Relaxed surfaces of LaSnO (P4/nmm)

Miller indices refer to the conventional cell with roughly a = 4.2 Å, c = 7.9 Å. A slab's termination, or an adsorbate's site, needn't be the most stable one. Unless it was free, the lattice is the bulk crystal's, which may come from another functional.

A (001) slab (4 La, 4 O and 4 Sn atoms), relaxed in r2SCAN with the first 5 atoms held:
12
Lattice="4.2493 0 0 0 4.2493 0 0 0 28.9647" pbc="T T F"
Sn 3.187 1.062 13.021
Sn 1.062 3.187 13.021
La 3.187 3.187 15.944
O 3.187 1.062 17.083
O 1.062 3.187 17.083
La 3.187 3.187 7.953
O 3.187 1.062 8.962
O 1.062 3.187 8.962
La 1.062 1.062 10.225
La 1.062 1.062 18.214
Sn 3.187 1.062 21.229
Sn 1.062 3.187 21.229

A (212) slab (12 La, 12 O and 12 Sn atoms), relaxed in r2SCAN:
36
Lattice="9.1681 0 0 -1.9695 9.2954 0 0 0 25.8632" pbc="T T F"
La 1.108 8.244 8.1
O 0.164 6.264 8.325
Sn 3.543 2.206 8.565
Sn 4.971 4.509 9.072
O -0.699 8.787 9.159
La 7.318 6.824 9.538
La 1.106 4.555 9.599
Sn 3.742 7.095 9.831
O 0.089 2.593 10.119
Sn 4.776 0.521 10.734
O -0.834 5.194 10.852
La 1.126 0.793 11.099
La 7.297 3.015 11.209
Sn 3.775 3.289 11.615
O 7.337 7.855 11.648
Sn 2.762 5.96 12.388
O 8.309 1.264 12.496
La 5.356 8.407 12.826
La -0.807 6.155 13.037
O 7.378 4.002 13.367
Sn 1.788 8.602 13.475
Sn 2.744 1.978 14.248
O 6.381 6.707 14.216
La 8.39 2.251 14.654
La 5.393 4.473 14.764
O 7.353 0.073 15.012
Sn 1.743 4.745 15.129
O 6.431 2.673 15.744
Sn 0.808 7.466 16.032
La 5.413 0.712 16.264
La 6.399 7.738 16.325
O 5.249 5.775 16.704
Sn 1.548 0.758 16.792
Sn 2.976 3.06 17.298
O 4.386 8.298 17.538
La 3.442 6.318 17.763

A (101) slab (8 La, 8 O and 8 Sn atoms), relaxed in r2SCAN:
24
Lattice="4.2493 0 0 0 9.1681 0 0 0 28.8187" pbc="T T F"
O 1.062 4.121 8.03
Sn 3.187 8.61 7.969
La 3.187 5.034 8.4
La 1.062 2.107 9.188
Sn 1.062 7.661 9.63
O 3.187 3.09 9.739
O 1.062 2.09 11.579
Sn 3.187 6.7 11.554
La 3.187 3.114 12.124
La 1.062 0.102 12.943
O 3.187 1.126 13.479
Sn 1.062 5.655 13.5
O 1.062 0.164 15.34
Sn 3.187 4.803 15.319
La 3.187 1.188 15.876
La 1.062 7.344 16.695
O 3.187 8.368 17.239
Sn 1.062 3.759 17.265
O 1.062 7.368 19.08
Sn 3.187 2.797 19.189
La 3.187 8.351 19.631
La 1.062 5.424 20.418
O 3.187 6.337 20.789
Sn 1.062 1.848 20.85

A (113) slab (12 La, 12 O and 12 Sn atoms), relaxed in r2SCAN:
36
Lattice="6.0095 0 0 3.0047 12.1348 0 0 0 27.7095" pbc="T T F"
La 6.132 4.367 8.899
O 1.475 2.605 8.95
O 4.723 2.657 9.033
Sn 4.106 7.05 9.009
La 6.065 0.794 9.142
Sn 3.002 9.595 9.411
Sn 7.081 7.534 9.722
La 3.065 2.378 10.652
O 4.521 0.448 10.883
O 1.56 0.472 10.897
La 6.03 10.692 11.076
Sn 1.514 5.388 11.838
Sn 4.523 5.534 11.775
La 0.029 0.085 12.736
La 3.002 8.502 12.931
O 4.56 10.373 12.909
O 7.484 10.404 12.934
Sn 4.505 3.234 13.82
Sn 1.505 3.18 13.89
O 7.54 8.144 14.775
O 4.454 8.175 14.801
La 6.012 10.046 14.779
La 5.981 6.328 14.973
Sn 1.487 0.88 15.934
Sn 4.495 1.025 15.871
La 2.984 7.856 16.633
O 4.449 5.941 16.812
O 1.489 5.966 16.826
La 2.945 4.035 17.058
Sn 7.943 11.014 17.987
Sn 6.013 8.953 18.299
La 5.954 5.62 18.567
O 1.286 3.757 18.677
Sn 4.908 11.498 18.701
La 5.887 2.047 18.81
O 4.534 3.808 18.759

A (102) slab (10 La, 10 O and 10 Sn atoms), relaxed in r2SCAN with the first 14 atoms held:
30
Lattice="4.2493 0 0 0 11.7569 0 0 0 30.3212" pbc="T T F"
Sn 3.187 1.774 12.224
O 3.187 7.652 12.224
Sn 1.062 0.238 13.692
O 1.062 6.117 13.692
La 1.062 3.794 14.337
La 3.187 6.903 14.516
O 3.187 4.581 15.161
Sn 3.187 10.459 15.161
O 1.062 3.045 16.629
Sn 1.062 8.923 16.629
La 1.062 0.722 17.274
La 3.187 3.832 17.452
O 3.187 1.509 18.097
Sn 3.187 7.387 18.097
O 1.062 0.482 8.15
La 1.062 10.035 8.595
La 3.187 1.322 8.802
Sn 3.187 4.853 9.238
O 3.187 10.667 9.296
Sn 1.062 3.457 10.695
O 1.062 9.192 10.732
La 1.062 6.821 11.429
La 3.187 9.96 11.676
O 1.062 11.722 19.536
Sn 1.062 6.158 19.948
La 1.062 9.501 20.219
La 3.187 0.788 20.318
Sn 1.062 3.439 20.569
O 3.187 10.297 20.861
Sn 3.187 4.978 21.999

A (103) slab (10 La, 10 O and 10 Sn atoms), relaxed in r2SCAN with the first 12 atoms held:
30
Lattice="4.2493 0 0 0 15.1165 0 0 0 28.2002" pbc="T T F"
O 1.062 7.445 12.387
Sn 3.187 15.003 12.387
La 1.062 5.041 12.569
La 3.187 8.057 13.348
O 3.187 5.653 13.529
Sn 1.062 13.211 13.529
O 1.062 3.861 14.671
Sn 3.187 11.42 14.671
La 1.062 1.457 14.852
La 3.187 4.473 15.631
O 3.187 2.07 15.813
Sn 1.062 9.628 15.813
La 1.062 12.289 8.198
O 1.062 14.523 8.154
La 3.187 0.117 8.962
O 3.187 12.767 9.047
Sn 3.187 3.506 10.109
O 1.062 10.981 10.184
La 1.062 8.648 10.344
Sn 1.062 1.831 11.205
O 3.187 9.151 11.18
La 3.187 11.663 11.217
Sn 1.062 6.784 16.923
O 1.062 0.37 16.987
La 1.062 13.133 17.112
La 3.187 1.027 17.868
O 3.187 13.805 17.883
Sn 3.187 8.555 18.103
Sn 1.062 3.962 18.577
Sn 3.187 5.757 19.426

A (214) slab (16 La, 16 O and 16 Sn atoms), relaxed in r2SCAN with the first 16 atoms held:
48
Lattice="9.5018 0 0 3.8007 11.1256 0 0 0 26.7411" pbc="T T F"
La 6.176 8.951 11.373
La 1.425 1.436 11.899
Sn 5.226 5.518 11.983
O 7.126 11.081 11.983
O 6.176 0.605 12.677
Sn 8.077 6.167 12.677
La 11.877 10.249 12.761
La 7.126 2.735 13.286
O 9.027 1.254 13.371
Sn 10.927 6.817 13.371
La 4.276 0.422 14.149
O 2.375 1.903 14.064
Sn 4.276 7.466 14.064
La 3.326 4.033 14.674
O 5.226 2.552 14.758
Sn 7.126 8.115 14.758
Sn 10.321 4.25 8.193
O 11.771 7.939 8.678
La 3.967 6.466 8.812
Sn 8.289 2.17 9.082
Sn 3.257 2.761 9.249
La 12.794 9.94 9.218
Sn 6.028 3.958 9.329
O 4.947 8.372 9.39
La 9.897 7.702 10.046
O 8.189 9.189 10.117
La 5.188 0.159 10.544
O 10.933 9.819 10.617
Sn 9.154 4.252 10.91
Sn 2.474 4.777 11.306
O 4.275 10.448 11.294
O 8.074 3.156 15.422
Sn 9.963 8.841 15.436
La 9.959 1.671 15.508
La 8.966 5.376 16.118
O 1.42 3.78 16.23
Sn 3.319 9.472 16.182
La 6.231 2.988 16.855
O 4.219 4.401 16.881
Sn 6.265 10.017 16.91
O 6.984 5.121 17.303
La 5.229 6.582 17.304
Sn 9.063 10.712 17.527
O 10.194 5.916 18.06
La 2.346 4.409 18.241
Sn 7.982 0.248 18.308
La 11.13 7.918 18.541
O 3.344 6.437 18.71

A (213) slab (14 La, 14 O and 14 Sn atoms), relaxed in r2SCAN:
42
Lattice="9.5018 0 0 -1.9004 9.9247 0 0 0 25.9982" pbc="T T F"
Sn 5.274 4.731 8.014
La 5.988 8.232 8.047
O 4.234 9.606 8.119
O 8.821 0.143 8.835
Sn 8.026 5.276 8.761
La 7.09 1.71 8.938
Sn 1.337 5.738 9.473
La 2.363 9.266 9.46
O 2.517 0.768 9.692
Sn 4.265 6.345 10.235
O 5.263 1.334 10.333
La 3.315 2.81 10.408
La 0.53 0.375 10.831
Sn 7.153 6.843 11.027
O 8.06 1.884 11.061
O 1.427 2.448 11.82
Sn 0.48 7.301 11.809
La -0.467 3.885 11.979
La 6.182 1.467 12.525
O 4.281 2.959 12.585
Sn 3.277 7.931 12.578
O 7.121 3.491 13.413
Sn 6.225 8.444 13.42
La 5.22 4.982 13.473
La 2.368 2.565 14.02
O 0.473 4.002 14.178
Sn -0.48 9.074 14.189
O 3.342 4.566 14.937
Sn 2.349 9.531 14.971
La 1.37 6.074 15.167
La 8.087 3.64 15.59
O 6.139 5.115 15.665
Sn 7.138 0.105 15.763
O -0.616 5.682 16.306
Sn 0.563 0.712 16.525
La 7.139 7.108 16.538
La 4.312 4.74 17.06
Sn 3.376 1.174 17.237
O 2.581 6.307 17.163
O 5.268 6.768 17.879
Sn 6.128 1.719 17.984
La 3.514 8.143 17.951

A (115) slab (16 La, 16 O and 16 Sn atoms), relaxed in r2SCAN:
48
Lattice="6.0095 0 0 3.0047 17.0795 0 0 0 27.0737" pbc="T T F"
La 3.007 2.811 8.387
Sn 7.689 11.367 8.524
O 4.376 4.569 8.75
O 1.638 4.571 8.756
Sn 4.809 11.663 8.995
La 3.007 6.329 9.107
Sn 2.991 13.824 9.329
La 0.006 0.012 9.847
O 1.514 1.875 9.904
O 4.5 1.877 9.902
La 6.01 3.856 10.263
Sn 4.533 9.21 10.567
Sn 7.536 9.249 10.654
La 6.009 14.441 11.144
O 4.535 16.407 11.452
O 7.495 16.414 11.453
La 3.009 1.159 11.756
Sn 4.523 6.528 12.121
Sn 1.502 6.568 12.113
La 3.004 11.884 12.463
O 4.558 13.725 12.887
O 7.467 13.712 12.868
La 3.002 15.538 13.157
Sn 1.496 3.862 13.53
Sn 4.513 3.866 13.543
La 6.012 9.27 13.917
O 4.456 11.083 14.187
O 7.556 11.096 14.206
La 6.01 12.924 14.61
Sn 1.486 1.201 14.953
Sn 4.507 1.161 14.96
La 3 6.569 15.318
O 1.52 8.394 15.62
O 4.479 8.401 15.621
La 3.005 10.367 15.93
Sn 7.488 15.559 16.419
Sn 4.481 15.598 16.506
La 6.009 3.872 16.811
O 1.51 5.851 17.171
O 4.495 5.853 17.17
La 6.004 7.716 17.227
Sn 6.023 10.983 17.745
La 3.002 1.4 17.967
Sn 4.205 13.145 18.079
O 1.633 3.159 18.324
O 4.372 3.158 18.318
Sn 7.334 13.441 18.55
La 3.003 4.917 18.687

A (201) slab (10 La, 10 O and 10 Sn atoms), relaxed in r2SCAN with the first 10 atoms held:
30
Lattice="4.2493 0 0 0 16.7943 0 0 0 25.9177" pbc="T T F"
La 3.187 12.085 11.191
Sn 3.187 6.516 11.931
Sn 1.062 14.913 11.931
La 1.062 9.344 12.671
O 1.062 2.048 12.959
O 3.187 10.445 12.959
La 3.187 3.15 13.247
Sn 1.062 5.978 13.987
Sn 3.187 14.375 13.987
La 1.062 0.409 14.726
La 1.062 10.3 8.804
O 1.062 3.322 9.066
O 3.187 10.955 9.077
Sn 1.062 14.015 9.089
La 3.187 4.272 9.277
Sn 3.187 15.874 9.631
Sn 1.062 7.116 9.901
La 1.062 1.559 10.595
O 3.187 2.667 10.919
O 1.062 10.956 10.983
O 3.187 1.537 14.935
O 1.062 9.826 14.999
La 3.187 10.935 15.323
Sn 3.187 5.378 16.016
Sn 1.062 13.414 16.286
La 1.062 8.221 16.64
O 1.062 1.538 16.84
Sn 3.187 15.273 16.829
O 3.187 9.171 16.852
La 3.187 2.193 17.114

A (214) slab (16 La, 16 O and 16 Sn atoms), relaxed in r2SCAN:
48
Lattice="9.5018 0 0 3.8007 11.1256 0 0 0 26.0473" pbc="T T F"
Sn 10.197 2.145 7.699
O 11.862 7.861 8.034
La 4.083 6.436 8.174
Sn 3.262 2.986 8.522
La 12.893 9.955 8.531
O 5.035 8.38 8.675
Sn 6.138 3.545 9.1
La 9.995 7.727 9.412
O 8.241 9.168 9.431
Sn 9.068 4.051 9.597
La 5.201 0.168 9.907
O 10.984 9.893 9.895
Sn 2.317 4.851 10.626
La 6.261 8.903 10.625
O 4.294 10.431 10.609
La 1.447 1.435 11.223
Sn 5.249 5.451 11.221
O 7.148 11.112 11.316
O 6.167 0.594 12.006
Sn 8.051 6.137 12.03
La 11.905 10.265 12.111
La 7.133 2.757 12.553
Sn 10.898 6.878 12.649
O 9.026 1.269 12.659
O 2.376 1.888 13.389
Sn 4.305 7.405 13.398
La 4.269 0.4 13.494
La 3.298 4.018 13.936
O 5.235 2.563 14.041
Sn 7.152 8.145 14.017
O 8.055 3.17 14.732
La 9.955 1.722 14.824
Sn 9.953 8.832 14.827
O 1.407 3.852 15.438
La 8.942 5.379 15.422
Sn 3.384 9.432 15.421
La 6.201 2.988 16.14
O 4.219 4.389 16.153
Sn 6.135 10.231 16.45
O 6.962 5.115 16.616
La 5.208 6.555 16.635
Sn 9.065 10.738 16.947
O 10.168 5.902 17.372
Sn 8.14 0.171 17.526
La 2.31 4.327 17.516
La 11.12 7.846 17.873
O 3.341 6.421 18.013
Sn 1.205 1.012 18.348

A (112) slab (10 La, 10 O and 10 Sn atoms), relaxed in r2SCAN:
30
Lattice="6.0095 0 0 0 10.105 0 0 0 26.3637" pbc="T T F"
La 0 1.383 8.079
Sn 1.512 4.688 8.279
Sn 4.498 4.688 8.279
O 1.378 9.827 8.514
O 4.632 9.827 8.514
La 0 7.977 8.958
La 3.005 9.828 10.166
Sn 1.507 2.99 10.729
Sn 4.502 2.99 10.729
O 1.487 7.969 10.773
O 4.523 7.969 10.773
La 3.005 6.184 11.303
La 0 8.027 12.671
Sn 1.511 1.17 13.182
Sn 4.498 1.17 13.182
O 1.504 6.223 13.182
O 4.506 6.223 13.182
La 0 4.419 13.692
La 3.005 6.262 15.061
O 1.487 4.477 15.591
O 4.523 4.477 15.591
Sn 1.507 9.456 15.635
Sn 4.502 9.456 15.635
La 3.005 2.617 16.198
La 0 4.469 17.406
O 1.378 2.618 17.85
O 4.632 2.618 17.85
Sn 1.512 7.758 18.084
Sn 4.498 7.758 18.084
La 0 0.957 18.285
